Relaxed structures from a DFT study of these cases:
- HfCl4 adsorbed on a full inhibitor layer of aniline (bound by aniline → C6H6N* + H*; 1.4 per nm²) on dried amorphous SiO2, with strained, exposed Si and 1.4 free OH per nm²
- the reaction O-H* + HfCl4 → O-HfCl3* + HCl at a full inhibitor layer of aniline (bound by aniline → C6H6N* + H*; 1.4 per nm²) on dried amorphous SiO2, with strained, exposed Si and 1.4 free OH per nm²
- the reaction HfCl4 → HfCl3* + Cl* at a full inhibitor layer of aniline (bound by aniline → C6H6N* + H*; 1.4 per nm²) on dried amorphous SiO2, with strained, exposed Si and 1.4 free OH per nm²
- the reaction [C6H5N]H* + HfCl4 → [C6H5N]HfCl3* + HCl at a full inhibitor layer of aniline (bound by aniline → C6H6N* + H*; 1.4 per nm²) on dried amorphous SiO2, with strained, exposed Si and 1.4 free OH per nm²
- HfCl4 adsorbed on a full inhibitor layer of aniline (bound by aniline → C6H6N* + H*; 1.4 per nm²), less one molecule per cell, on dried amorphous SiO2, with strained, exposed Si and 1.4 free OH per nm²
- the reaction HfCl4 → HfCl3* + Cl* at a full inhibitor layer of aniline (bound by aniline → C6H6N* + H*; 1.4 per nm²), less one molecule per cell, on dried amorphous SiO2, with strained, exposed Si and 1.4 free OH per nm²
- the reaction O-H* + HfCl4 → O-HfCl3* + HCl at a full inhibitor layer of aniline (bound by aniline → C6H6N* + H*; 1.4 per nm²), less one molecule per cell, on dried amorphous SiO2, with strained, exposed Si and 1.4 free OH per nm²
- the reaction [C6H5N]H* + HfCl4 → [C6H5N]HfCl3* + HCl at a full inhibitor layer of aniline (bound by aniline → C6H6N* + H*; 1.4 per nm²), less one molecule per cell, on dried amorphous SiO2, with strained, exposed Si and 1.4 free OH per nm²

They can include metastable forms and reference structures, such as a clean host or a free molecule. Learned potentials proposed many of the starting structures, and made any amorphous part.

A slab (C12H22N2O58Si29), relaxed in r2SCAN+rVV10 with the first 34 atoms held:
123
Lattice="12.0481 0 0 -0.1842 12.0409 0 0 0 27.5" pbc="T T F"
H 6.495 8.504 6
H 1.397 2.37 6.221
H 5.891 4.253 6.189
H 11.44 11.547 6.235
O 0.269 11.591 6.618
O 0.771 2.226 6.933
O 8.161 3.645 7.092
H 10.633 4.226 7.212
Si 6.606 3.958 7.436
Si 6.571 8.685 7.449
Si 0.771 0.764 7.654
O 7.192 10.182 7.743
H 2.94 4.14 7.884
Si 9.444 3.98 8.027
O 5.941 2.668 8.148
O 7.549 7.546 8.092
O 5.076 8.57 8.086
O 2.237 0.405 8.21
O 6.488 5.182 8.481
O 9.145 0.083 8.704
O 11.695 0.874 8.784
O 9.067 5.368 8.81
O 3.884 10.753 8.875
O 9.703 2.679 8.951
Si 7.654 6.183 8.968
Si 7.948 10.878 9
Si 3.326 0.06 9.347
Si 10.2 1.178 9.301
Si 4.285 9.267 9.312
O 8.806 9.659 9.647
O 2.968 8.441 9.835
O 6.863 11.426 10.101
O 5.329 9.28 10.562
O 2.308 11.819 10.685
Si 3.032 4.296 9.317
O 3.078 5.892 9.426
O 4.475 1.158 9.659
Si 5.364 2.509 9.661
O 4.382 3.734 9.999
O 1.803 3.596 10.111
O 7.338 6.406 10.547
Si 2.864 7.009 10.54
O 6.542 2.628 10.776
O 10.361 1.107 10.903
O 1.394 6.738 11.174
Si 9.162 9.493 11.232
O 10.624 10.067 11.539
Si 1.331 3.305 11.633
O 11.761 3.27 11.558
O 4.118 7.031 11.581
O 9.055 3.208 11.725
O 9.007 7.968 11.707
Si 7.081 11.516 11.712
Si 10.457 2.387 11.899
Si 4.964 8.393 11.918
O 7.98 0.88 12.016
Si 7.629 2.453 11.962
Si 7.679 7.075 11.978
Si 1.995 0.275 12.132
O 8.106 10.346 12.113
O 1.989 1.916 12.184
O 0.299 11.835 12.354
O 6.401 7.951 12.503
O 1.763 4.568 12.588
Si 1.173 6.099 12.648
O 5.823 11.438 12.734
Si 11.386 10.643 12.84
O 4.014 9.255 12.891
O 8 6.047 13.192
O 11.71 6.032 13.237
O 2.711 11.573 13.25
O 10.662 1.9 13.42
O 0.163 9.378 13.406
O 7.133 2.825 13.457
O 1.895 7.209 13.598
O 10.376 11.329 13.927
Si 3.33 10.253 13.973
H 5.567 4.904 14.22
H 0.812 2.028 14.347
Si 1.091 8.431 14.34
Si 5.855 11.432 14.391
Si 10.236 0.787 14.511
H 3.131 4.993 14.633
Si 8.406 6.523 14.707
O 8.65 0.937 14.785
Si 7.357 1.953 14.832
H 3.209 2.293 14.839
O 8.403 8.13 14.815
H 7.628 8.713 14.79
H 7.952 10.798 14.783
O 6.124 0.905 14.945
Si 11.478 6.203 14.863
O 2.246 9.437 14.872
O 7.056 10.475 14.929
O 4.498 10.775 14.945
C 5.177 5.362 15.122
O 9.904 6.073 15.114
C 1.194 1.757 15.322
O 0.067 7.644 15.336
C 3.811 5.416 15.361
C 2.546 1.912 15.607
H 0.1 4.145 15.588
O 0.25 5.089 15.697
H 7.504 3.903 15.938
N 7.465 5.696 15.901
N 11 1.096 16.001
O 7.468 2.928 16.088
C 6.059 5.855 16.082
C 0.316 1.254 16.287
C 3.312 5.969 16.535
H 2.245 5.98 16.714
H 10.429 0.955 16.822
H 7.938 5.807 16.794
C 3.045 1.588 16.86
H 4.099 1.711 17.076
C 5.565 6.418 17.256
C 4.196 6.476 17.478
C 0.822 0.935 17.551
C 2.17 1.106 17.829
H 6.257 6.797 18.001
H 0.153 0.541 18.309
H 3.822 6.912 18.396
H 2.542 0.85 18.814

A slab (C12Cl4H22HfN2O58Si29), relaxed in r2SCAN+rVV10 with the first 34 atoms held:
128
Lattice="12.0481 0 0 -0.1842 12.0409 0 0 0 27.5" pbc="T T F"
H 6.495 8.504 6
H 1.397 2.37 6.221
H 5.891 4.253 6.189
H 11.44 11.547 6.235
O 0.269 11.591 6.618
O 0.771 2.226 6.933
O 8.161 3.645 7.092
H 10.633 4.226 7.212
Si 6.606 3.958 7.436
Si 6.571 8.685 7.449
Si 0.771 0.764 7.654
O 7.192 10.182 7.743
H 2.94 4.14 7.884
Si 9.444 3.98 8.027
O 5.941 2.668 8.148
O 7.549 7.546 8.092
O 5.076 8.57 8.086
O 2.237 0.405 8.21
O 6.488 5.182 8.481
O 9.145 0.083 8.704
O 11.695 0.874 8.784
O 9.067 5.368 8.81
O 3.884 10.753 8.875
O 9.703 2.679 8.951
Si 7.654 6.183 8.968
Si 7.948 10.878 9
Si 3.326 0.06 9.347
Si 10.2 1.178 9.301
Si 4.285 9.267 9.312
O 8.806 9.659 9.647
O 2.968 8.441 9.835
O 6.863 11.426 10.101
O 5.329 9.28 10.562
O 2.308 11.819 10.685
Si 3.018 4.293 9.319
O 3.041 5.889 9.447
O 4.478 1.16 9.661
Si 5.364 2.515 9.667
O 4.376 3.74 9.993
O 1.793 3.58 10.107
O 7.349 6.412 10.554
Si 2.845 7.016 10.555
O 6.53 2.648 10.8
O 10.35 1.095 10.901
O 1.38 6.772 11.207
Si 9.166 9.484 11.229
O 11.741 3.261 11.545
O 10.637 10.033 11.506
Si 1.308 3.3 11.628
O 4.109 7.035 11.586
O 9.058 3.2 11.747
Si 7.086 11.524 11.702
O 8.993 7.975 11.75
Si 10.456 2.361 11.914
Si 4.948 8.401 11.917
O 7.973 0.885 11.992
Si 7.626 2.459 11.984
Si 7.66 7.08 11.994
Si 1.988 0.282 12.124
O 8.104 10.342 12.123
O 1.972 1.918 12.189
O 0.304 11.808 12.303
O 6.389 7.973 12.499
O 1.728 4.571 12.574
Si 1.152 6.103 12.671
O 5.827 11.421 12.722
Si 11.422 10.6 12.801
O 4.003 9.266 12.892
O 7.957 6.076 13.23
O 2.703 11.579 13.24
O 11.688 6.059 13.259
O 0.208 9.327 13.34
O 10.693 1.85 13.418
O 7.159 2.793 13.498
O 1.912 7.168 13.645
O 10.42 11.269 13.881
H 5.668 5.105 13.959
H 7.485 9.961 14.026
Si 3.305 10.263 13.968
H 3.257 4.756 14.282
Si 1.1 8.415 14.343
Si 5.828 11.437 14.37
Si 10.261 0.707 14.492
H 0.89 2.118 14.519
O 8.669 0.83 14.692
Si 7.432 1.873 14.842
Si 8.282 6.471 14.788
O 7.06 10.397 14.79
Si 11.418 6.246 14.881
O 2.237 9.442 14.874
O 4.47 10.81 14.934
O 6.155 0.872 14.954
H 3.307 2.04 15.001
C 5.245 5.113 14.956
C 3.887 4.913 15.146
O 9.839 6.21 15.114
O 7.911 7.997 15.11
O 0.069 7.656 15.345
C 1.249 1.608 15.405
C 2.61 1.574 15.687
H 11.767 4.184 15.737
O 0.094 5.069 15.721
N 7.474 5.422 15.911
N 11.001 1.041 15.987
H 7.709 3.743 15.992
O 7.648 2.768 16.137
C 6.077 5.285 16.062
C 0.332 1.004 16.27
C 3.329 4.886 16.421
H 2.266 4.731 16.543
Cl 4.988 8.413 16.595
Hf 7.696 9.268 16.636
H 10.438 0.754 16.778
C 3.08 0.959 16.841
H 7.902 5.579 16.823
Cl 9.917 9.965 16.759
H 5.182 7.141 16.915
H 4.14 0.933 17.054
C 5.523 5.251 17.349
C 0.807 0.387 17.432
C 4.155 5.046 17.521
C 2.166 0.371 17.711
Cl 6.653 11.148 17.676
H -0.08 11.951 18.106
H 6.172 5.356 18.211
Cl 7.836 7.7 18.405
H 3.745 5.02 18.523
H 2.334 11.923 18.612

A slab (C12Cl3H21HfN2O58Si29), relaxed in r2SCAN+rVV10 with the first 34 atoms held:
126
Lattice="12.0481 0 0 -0.1842 12.0409 0 0 0 27.5" pbc="T T F"
H 6.495 8.504 6
H 1.397 2.37 6.221
H 5.891 4.253 6.189
H 11.44 11.547 6.235
O 0.269 11.591 6.618
O 0.771 2.226 6.933
O 8.161 3.645 7.092
H 10.633 4.226 7.212
Si 6.606 3.958 7.436
Si 6.571 8.685 7.449
Si 0.771 0.764 7.654
O 7.192 10.182 7.743
H 2.94 4.14 7.884
Si 9.444 3.98 8.027
O 5.941 2.668 8.148
O 7.549 7.546 8.092
O 5.076 8.57 8.086
O 2.237 0.405 8.21
O 6.488 5.182 8.481
O 9.145 0.083 8.704
O 11.695 0.874 8.784
O 9.067 5.368 8.81
O 3.884 10.753 8.875
O 9.703 2.679 8.951
Si 7.654 6.183 8.968
Si 7.948 10.878 9
Si 3.326 0.06 9.347
Si 10.2 1.178 9.301
Si 4.285 9.267 9.312
O 8.806 9.659 9.647
O 2.968 8.441 9.835
O 6.863 11.426 10.101
O 5.329 9.28 10.562
O 2.308 11.819 10.685
Si 3.027 4.294 9.317
O 3.068 5.891 9.436
O 4.48 1.156 9.661
Si 5.367 2.511 9.666
O 4.379 3.734 9.998
O 1.797 3.59 10.102
Si 2.855 7.011 10.546
O 7.349 6.412 10.553
O 6.54 2.638 10.791
O 10.352 1.103 10.9
O 1.389 6.753 11.186
Si 9.157 9.488 11.233
O 11.748 3.272 11.542
O 10.615 10.057 11.529
Si 1.317 3.304 11.623
O 4.11 7.036 11.587
O 8.994 7.977 11.746
Si 7.082 11.529 11.702
O 9.057 3.2 11.769
Si 10.462 2.37 11.911
Si 4.952 8.4 11.92
O 7.985 0.881 11.99
Si 7.623 2.453 11.985
Si 7.663 7.078 11.993
Si 1.978 0.28 12.122
O 8.088 10.338 12.131
O 1.974 1.916 12.175
O 0.287 11.823 12.309
O 6.391 7.967 12.502
O 1.753 4.565 12.573
Si 1.166 6.093 12.653
O 5.826 11.445 12.727
Si 11.41 10.617 12.821
O 4.014 9.27 12.898
O 11.701 6.036 13.233
O 7.975 6.069 13.221
O 2.679 11.568 13.242
O 0.205 9.344 13.344
O 10.72 1.845 13.406
O 7.115 2.774 13.488
O 1.903 7.178 13.621
O 10.425 11.269 13.936
Si 3.298 10.258 13.972
H 5.569 5.173 14.078
H 7.548 10.047 14.051
Si 1.093 8.413 14.334
H 0.868 2.088 14.38
Si 5.817 11.434 14.373
Si 10.274 0.736 14.503
H 3.15 5.028 14.537
O 8.685 0.883 14.69
Si 7.419 1.891 14.849
Si 8.349 6.442 14.77
O 7.03 10.378 14.809
H 3.274 2.259 14.884
Si 11.459 6.205 14.861
O 2.236 9.427 14.876
O 4.452 10.827 14.935
O 6.18 0.844 15.01
O 8.11 8.02 15.046
C 5.194 5.299 15.088
O 9.885 6.083 15.098
C 1.245 1.741 15.332
O 0.04 7.655 15.318
C 3.834 5.215 15.353
C 2.601 1.84 15.623
H -0.019 4.153 15.661
O 0.22 5.084 15.691
N 7.49 5.478 15.917
N 11.033 1.096 15.981
H 7.625 3.796 15.975
O 7.593 2.816 16.125
C 6.083 5.488 16.144
C 0.356 1.2 16.265
C 3.348 5.329 16.65
Hf 7.636 9.112 16.611
H 10.482 0.854 16.793
H 2.286 5.255 16.835
H 7.976 5.583 16.806
C 3.092 1.424 16.853
H 4.148 1.506 17.075
Cl 5.44 9.038 17.323
C 5.604 5.588 17.448
Cl 8.718 11.043 17.397
C 0.853 0.787 17.505
C 4.242 5.514 17.695
C 2.206 0.902 17.79
H 0.173 0.363 18.236
Cl 8.661 7.665 18.167
H 6.303 5.729 18.265
H 3.881 5.602 18.713
H 2.572 0.573 18.756

A slab (C12H22N2O58Si29), relaxed in r2SCAN+rVV10 with the first 34 atoms held:
123
Lattice="12.0481 0 0 -0.1842 12.0409 0 0 0 27.5" pbc="T T F"
H 6.495 8.504 6
H 1.397 2.37 6.221
H 5.891 4.253 6.189
H 11.44 11.547 6.235
O 0.269 11.591 6.618
O 0.771 2.226 6.933
O 8.161 3.645 7.092
H 10.633 4.226 7.212
Si 6.606 3.958 7.436
Si 6.571 8.685 7.449
Si 0.771 0.764 7.654
O 7.192 10.182 7.743
H 2.94 4.14 7.884
Si 9.444 3.98 8.027
O 5.941 2.668 8.148
O 7.549 7.546 8.092
O 5.076 8.57 8.086
O 2.237 0.405 8.21
O 6.488 5.182 8.481
O 9.145 0.083 8.704
O 11.695 0.874 8.784
O 9.067 5.368 8.81
O 3.884 10.753 8.875
O 9.703 2.679 8.951
Si 7.654 6.183 8.968
Si 7.948 10.878 9
Si 3.326 0.06 9.347
Si 10.2 1.178 9.301
Si 4.285 9.267 9.312
O 8.806 9.659 9.647
O 2.968 8.441 9.835
O 6.863 11.426 10.101
O 5.329 9.28 10.562
O 2.308 11.819 10.685
Si 3.037 4.29 9.32
O 3.076 5.888 9.43
O 4.472 1.159 9.657
Si 5.368 2.506 9.665
O 4.395 3.739 9.996
O 1.821 3.577 10.121
O 7.334 6.403 10.547
Si 2.864 7.009 10.539
O 6.534 2.607 10.795
O 10.369 1.116 10.902
O 1.39 6.744 11.167
Si 9.169 9.481 11.224
O 11.754 3.301 11.529
O 10.641 10.038 11.508
Si 1.324 3.304 11.64
O 4.115 7.034 11.584
O 9.044 3.219 11.689
O 9.011 7.957 11.7
Si 7.094 11.511 11.712
Si 10.454 2.414 11.877
Si 4.967 8.394 11.917
O 7.996 0.871 12.028
Si 7.637 2.445 11.971
Si 7.68 7.07 11.976
Si 1.989 0.271 12.136
O 8.116 10.337 12.104
O 1.951 1.908 12.21
O 0.304 11.8 12.369
O 6.403 7.947 12.504
O 1.769 4.573 12.584
Si 1.172 6.098 12.637
O 5.839 11.425 12.736
Si 11.373 10.614 12.825
O 4.022 9.262 12.89
O 8.013 6.048 13.192
O 11.712 6.026 13.234
O 2.721 11.59 13.26
O 10.65 1.935 13.396
O 0.127 9.348 13.42
O 7.183 2.812 13.48
O 1.89 7.209 13.592
O 10.306 11.294 13.859
Si 3.344 10.263 13.971
Si 1.09 8.433 14.341
Si 5.892 11.417 14.393
Si 10.318 0.769 14.461
H 5.419 4.626 14.584
Si 8.436 6.517 14.701
O 8.462 8.125 14.819
H 7.693 8.716 14.775
H 7.986 10.79 14.783
O 8.759 0.98 14.858
Si 7.43 1.948 14.861
H 3.028 5.137 14.903
Si 11.491 6.179 14.857
O 2.249 9.443 14.852
O 7.093 10.448 14.914
O 4.52 10.778 14.944
O 6.212 0.877 14.956
O 9.922 6.039 15.119
C 5.111 5.392 15.287
O 0.095 7.612 15.351
C 3.767 5.683 15.477
O 0.185 4.958 15.634
N 11.45 0.99 15.711
H 11.866 1.912 15.749
H 7.468 3.922 15.933
N 7.453 5.718 15.885
C 6.072 6.072 16.028
O 7.461 2.949 16.101
H 0.923 5.167 16.208
C 3.38 6.657 16.391
C 0.086 0.036 16.474
H 2.334 6.901 16.54
H 10.366 10.612 16.454
H 1.842 1.26 16.685
H 7.921 5.819 16.783
C 11.371 10.845 16.791
C 1.377 0.312 16.939
C 5.688 7.065 16.927
C 4.343 7.355 17.109
H 6.447 7.608 17.48
C 0.02 9.922 17.56
C 1.879 11.426 17.709
H 4.048 8.134 17.801
H 11.597 8.976 17.796
C 1.296 10.204 18.029
H 2.878 11.661 18.055
H 1.827 9.484 18.639

A slab (C12Cl3H21HfN2O58Si29), relaxed in r2SCAN+rVV10 with the first 34 atoms held:
126
Lattice="12.0481 0 0 -0.1842 12.0409 0 0 0 27.5" pbc="T T F"
H 6.495 8.504 6
H 1.397 2.37 6.221
H 5.891 4.253 6.189
H 11.44 11.547 6.235
O 0.269 11.591 6.618
O 0.771 2.226 6.933
O 8.161 3.645 7.092
H 10.633 4.226 7.212
Si 6.606 3.958 7.436
Si 6.571 8.685 7.449
Si 0.771 0.764 7.654
O 7.192 10.182 7.743
H 2.94 4.14 7.884
Si 9.444 3.98 8.027
O 5.941 2.668 8.148
O 7.549 7.546 8.092
O 5.076 8.57 8.086
O 2.237 0.405 8.21
O 6.488 5.182 8.481
O 9.145 0.083 8.704
O 11.695 0.874 8.784
O 9.067 5.368 8.81
O 3.884 10.753 8.875
O 9.703 2.679 8.951
Si 7.654 6.183 8.968
Si 7.948 10.878 9
Si 3.326 0.06 9.347
Si 10.2 1.178 9.301
Si 4.285 9.267 9.312
O 8.806 9.659 9.647
O 2.968 8.441 9.835
O 6.863 11.426 10.101
O 5.329 9.28 10.562
O 2.308 11.819 10.685
Si 3.017 4.291 9.322
O 3.05 5.887 9.442
O 4.477 1.159 9.661
Si 5.359 2.514 9.659
O 4.377 3.738 9.996
O 1.8 3.577 10.12
O 7.335 6.415 10.548
Si 2.86 7.014 10.552
O 6.543 2.651 10.771
O 10.333 1.084 10.901
O 1.399 6.763 11.208
Si 9.177 9.484 11.225
O 10.658 10.015 11.504
O 11.756 3.245 11.56
Si 1.326 3.292 11.647
O 4.124 7.035 11.581
O 9.067 3.191 11.736
O 8.993 7.97 11.737
Si 7.087 11.498 11.714
Si 10.464 2.352 11.907
Si 4.952 8.407 11.922
Si 7.627 2.469 11.953
Si 7.657 7.083 11.983
Si 1.986 0.277 12.131
O 7.921 0.888 12.055
O 8.153 10.37 12.101
O 1.986 1.911 12.207
O 0.288 11.829 12.305
O 6.393 7.978 12.509
O 1.755 4.564 12.587
Si 1.177 6.093 12.669
O 5.83 11.347 12.728
Si 11.432 10.597 12.795
O 3.988 9.258 12.891
O 7.946 6.05 13.201
O 11.71 6.052 13.241
O 0.26 9.351 13.316
O 2.676 11.567 13.261
O 10.673 1.817 13.405
O 7.148 2.874 13.459
O 1.918 7.159 13.654
O 10.431 11.238 13.914
Si 3.307 10.255 13.98
H 5.556 4.736 14.193
Si 1.11 8.416 14.335
Si 5.844 11.411 14.376
Si 10.259 0.68 14.476
H 3.123 4.888 14.613
Si 8.315 6.45 14.743
O 8.669 0.925 14.767
Si 7.367 1.912 14.753
H 7.496 8.684 14.755
O 6.104 0.92 14.857
Si 11.43 6.242 14.855
O 2.254 9.417 14.894
O 7.082 10.499 14.887
O 4.473 10.796 14.941
C 5.182 5.153 15.122
O 9.855 6.149 15.087
O 8.083 7.992 15.09
H 0.705 2.684 15.187
O 0.026 7.692 15.306
C 3.817 5.246 15.362
H 3.133 2.502 15.624
O 0.141 5.056 15.643
C 1.096 1.851 15.759
H 7.432 10.731 15.763
H 7.67 3.879 15.945
N 7.49 5.4 15.89
N 10.859 1.008 16.028
C 2.459 1.748 16.013
O 7.712 2.821 16.065
C 6.077 5.577 16.1
C 0.218 0.893 16.272
H 11.697 4.592 16.336
C 3.34 5.767 16.558
H 2.273 5.816 16.734
C 2.954 0.695 16.772
H 7.978 5.547 16.775
H 4.014 0.623 16.975
C 0.533 11.864 17.012
Hf 9.387 1.699 17.247
C 5.608 6.109 17.297
C 1.895 11.772 17.262
H -0.156 11.124 17.403
C 4.241 6.203 17.522
Cl 7.63 0.091 17.633
Cl 9.944 4.014 17.675
H 2.276 10.939 17.841
H 6.313 6.442 18.051
H 3.882 6.61 18.459
Cl 10.382 1.109 19.267

A slab (C6Cl4H15HfNO58Si29), relaxed in r2SCAN+rVV10 with the first 34 atoms held:
114
Lattice="12.0481 0 0 -0.1842 12.0409 0 0 0 27.5" pbc="T T F"
H 6.495 8.504 6
H 1.397 2.37 6.221
H 5.891 4.253 6.189
H 11.44 11.547 6.235
O 0.269 11.591 6.618
O 0.771 2.226 6.933
O 8.161 3.645 7.092
H 10.633 4.226 7.212
Si 6.606 3.958 7.436
Si 6.571 8.685 7.449
Si 0.771 0.764 7.654
O 7.192 10.182 7.743
H 2.94 4.14 7.884
Si 9.444 3.98 8.027
O 5.941 2.668 8.148
O 7.549 7.546 8.092
O 5.076 8.57 8.086
O 2.237 0.405 8.21
O 6.488 5.182 8.481
O 9.145 0.083 8.704
O 11.695 0.874 8.784
O 9.067 5.368 8.81
O 3.884 10.753 8.875
O 9.703 2.679 8.951
Si 7.654 6.183 8.968
Si 7.948 10.878 9
Si 3.326 0.06 9.347
Si 10.2 1.178 9.301
Si 4.285 9.267 9.312
O 8.806 9.659 9.647
O 2.968 8.441 9.835
O 6.863 11.426 10.101
O 5.329 9.28 10.562
O 2.308 11.819 10.685
Si 2.911 4.259 9.36
O 2.958 5.858 9.481
Si 5.334 2.53 9.649
O 4.493 1.147 9.661
O 4.292 3.7 9.999
O 1.693 3.572 10.225
O 7.425 6.411 10.563
Si 2.855 7.017 10.574
O 6.557 2.74 10.714
O 10.299 1.004 10.892
Si 9.295 9.552 11.196
O 1.421 6.79 11.298
O 10.803 10.027 11.478
O 4.161 7.025 11.554
O 9.07 8.055 11.737
Si 7.137 11.552 11.675
O 9.12 3.143 11.788
Si 1.317 3.23 11.791
Si 7.603 2.581 11.931
Si 5.011 8.381 11.904
O 11.77 2.947 11.962
Si 7.757 7.13 11.972
O 8.306 10.517 12.031
O 7.808 0.988 12.103
Si 10.384 2.116 12.07
Si 2.097 0.249 12.197
O 2.129 1.891 12.267
O 6.464 7.982 12.452
O 0.389 11.84 12.522
O 1.704 4.565 12.671
O 5.889 11.321 12.661
Si 1.222 6.134 12.77
O 4.104 9.223 12.919
Si 11.48 10.571 12.863
O 8.11 6.191 13.249
O 2.921 11.592 13.275
O 7.063 3.152 13.364
O 11.774 6.177 13.398
O 0.404 9.378 13.365
O 10.197 1.31 13.453
O 2.042 7.199 13.705
O 10.288 10.939 13.919
Si 3.61 10.298 14.013
Si 6.149 11.621 14.26
Si 9.456 0.164 14.411
Si 1.32 8.509 14.386
H 5.415 4.937 14.466
H 8.362 9.077 14.515
O 7.777 11.373 14.491
O 6.036 1.135 14.643
Si 7.112 2.328 14.755
Si 8.373 6.778 14.756
O 7.929 8.321 14.924
O 2.49 9.515 14.919
O 4.919 10.76 14.899
H 3.015 5.099 15.024
Si 11.501 6.466 14.999
O 8.554 1.606 15.159
O 9.911 6.574 15.199
C 5.087 5.538 15.307
O 0.247 7.845 15.422
C 3.739 5.643 15.616
O 0.087 5.272 15.879
N 7.429 5.878 15.92
H 7.28 4.282 15.959
O 7.066 3.27 16.084
C 6.028 6.168 16.117
Cl 10.314 0.117 16.433
H 11.543 4.687 16.365
C 3.319 6.408 16.697
H 7.91 5.971 16.813
H 2.265 6.468 16.938
C 5.614 6.959 17.183
Hf 8.685 1.91 17.277
Cl 9.639 4.09 17.483
C 4.259 7.083 17.465
Cl 6.697 0.816 17.83
H 6.352 7.465 17.796
H 3.942 7.695 18.301
Cl 9.679 1.325 19.324

A slab (C6Cl4H15HfNO58Si29), relaxed in r2SCAN+rVV10 with the first 34 atoms held:
114
Lattice="12.0481 0 0 -0.1842 12.0409 0 0 0 27.5" pbc="T T F"
H 6.495 8.504 6
H 1.397 2.37 6.221
H 5.891 4.253 6.189
H 11.44 11.547 6.235
O 0.269 11.591 6.618
O 0.771 2.226 6.933
O 8.161 3.645 7.092
H 10.633 4.226 7.212
Si 6.606 3.958 7.436
Si 6.571 8.685 7.449
Si 0.771 0.764 7.654
O 7.192 10.182 7.743
H 2.94 4.14 7.884
Si 9.444 3.98 8.027
O 5.941 2.668 8.148
O 7.549 7.546 8.092
O 5.076 8.57 8.086
O 2.237 0.405 8.21
O 6.488 5.182 8.481
O 9.145 0.083 8.704
O 11.695 0.874 8.784
O 9.067 5.368 8.81
O 3.884 10.753 8.875
O 9.703 2.679 8.951
Si 7.654 6.183 8.968
Si 7.948 10.878 9
Si 3.326 0.06 9.347
Si 10.2 1.178 9.301
Si 4.285 9.267 9.312
O 8.806 9.659 9.647
O 2.968 8.441 9.835
O 6.863 11.426 10.101
O 5.329 9.28 10.562
O 2.308 11.819 10.685
Si 2.911 4.259 9.36
O 2.958 5.858 9.481
Si 5.334 2.53 9.649
O 4.493 1.147 9.661
O 4.292 3.7 9.998
O 1.693 3.571 10.225
O 7.425 6.412 10.562
Si 2.855 7.017 10.574
O 6.557 2.741 10.714
O 10.3 1.004 10.892
Si 9.295 9.553 11.196
O 1.422 6.79 11.298
O 10.803 10.029 11.48
O 4.162 7.024 11.553
O 9.07 8.055 11.737
Si 7.137 11.552 11.676
O 9.12 3.143 11.789
Si 1.318 3.229 11.791
Si 7.602 2.581 11.931
Si 5.012 8.381 11.905
O 11.771 2.947 11.963
Si 7.758 7.13 11.972
O 8.306 10.518 12.031
O 7.807 0.989 12.102
Si 10.384 2.116 12.07
Si 2.098 0.249 12.197
O 2.129 1.891 12.267
O 6.465 7.982 12.452
O 0.39 11.839 12.525
O 1.706 4.564 12.671
O 5.89 11.321 12.662
Si 1.225 6.133 12.771
O 4.105 9.222 12.92
Si 11.48 10.571 12.866
O 8.112 6.189 13.247
O 2.922 11.591 13.274
O 7.061 3.154 13.362
O 11.777 6.173 13.399
O 0.401 9.376 13.368
O 10.198 1.309 13.452
O 2.044 7.198 13.706
O 10.288 10.94 13.923
Si 3.611 10.298 14.013
Si 6.149 11.621 14.261
Si 9.457 0.165 14.413
Si 1.321 8.507 14.387
H 5.384 4.902 14.515
H 8.363 9.073 14.521
O 7.777 11.374 14.492
O 6.035 1.136 14.64
Si 7.112 2.329 14.753
Si 8.374 6.773 14.755
O 7.929 8.315 14.926
O 2.489 9.516 14.918
O 4.919 10.759 14.9
Si 11.503 6.462 14.999
H 2.991 5.118 15.087
O 8.554 1.608 15.155
O 9.912 6.571 15.198
C 5.072 5.538 15.336
O 0.249 7.841 15.422
C 3.728 5.673 15.652
O 0.087 5.267 15.878
N 7.426 5.871 15.915
H 7.277 4.291 15.954
O 7.068 3.272 16.081
C 6.027 6.185 16.114
Cl 10.315 0.127 16.436
H 11.543 4.689 16.374
C 3.329 6.487 16.705
H 7.908 5.961 16.808
H 2.278 6.57 16.953
C 5.635 7.025 17.15
Hf 8.678 1.917 17.273
C 4.285 7.181 17.437
Cl 9.64 4.095 17.48
H 6.386 7.547 17.733
Cl 6.696 0.804 17.814
H 3.984 7.835 18.246
Cl 9.661 1.337 19.328
